Relaxed surfaces of Hf2O (P-3m1)

Miller indices refer to the conventional cell with roughly a = 3.2 Å, c = 5.1 Å. A slab's termination, or an adsorbate's site, needn't be the most stable one. Unless it was free, the lattice is the bulk crystal's, which may come from another functional.

A (0001) slab (12 Hf and 6 O atoms), relaxed in PBEsol:
18
Lattice="3.203 0 0 0 5.5477 0 0 0 30.2341" pbc="T T F"
O 0 0.062 7.828
Hf 1.601 4.667 8.72
Hf 0 1.816 8.873
Hf 1.601 0.907 11.232
Hf 0 3.693 11.227
O 0 0.012 12.587
O 1.601 2.757 12.57
Hf 0 1.857 13.917
Hf 1.601 4.62 13.918
Hf 1.601 0.917 16.317
Hf 0 3.702 16.316
O 1.601 2.761 17.647
O 0 0.017 17.664
Hf 0 1.867 19.002
Hf 1.601 4.629 19.007
Hf 1.601 0.958 21.362
Hf 0 3.655 21.514
O 1.601 2.712 22.406

A (0001) slab (6 Hf and 3 O atoms), relaxed in PBEsol with the first 3 atoms held:
9
Lattice="3.203 0 0 -1.6015 2.7738 0 0 0 28.8981" pbc="T T F"
O 0 0 12.578
Hf 0 1.849 13.914
Hf 1.601 0.925 16.32
O 0 0 7.836
Hf 0 1.849 8.732
Hf 1.601 0.925 11.265
O 0 0 17.673
Hf 0 1.849 19.022
Hf 1.601 0.925 21.396

A (01-11) slab (12 Hf and 6 O atoms), relaxed in PBEsol:
18
Lattice="3.203 0 0 -1.6015 5.7863 0 0 0 27.5137" pbc="T T F"
O 1.602 5.702 7.465
Hf 0.001 4.174 7.587
Hf 1.602 1.492 7.933
Hf 1.601 5.526 9.92
O 1.601 1.342 10.13
Hf 0 2.956 10.299
Hf 1.602 1.047 12.367
O 0 2.662 12.54
Hf 1.601 4.283 12.717
Hf 0 2.366 14.797
O 1.601 3.987 14.974
Hf 0 5.602 15.147
Hf 1.602 3.693 17.215
O 0 5.306 17.384
Hf 0 1.122 17.593
Hf 0 5.156 19.58
Hf 1.601 2.475 19.926
O 0 0.946 20.049
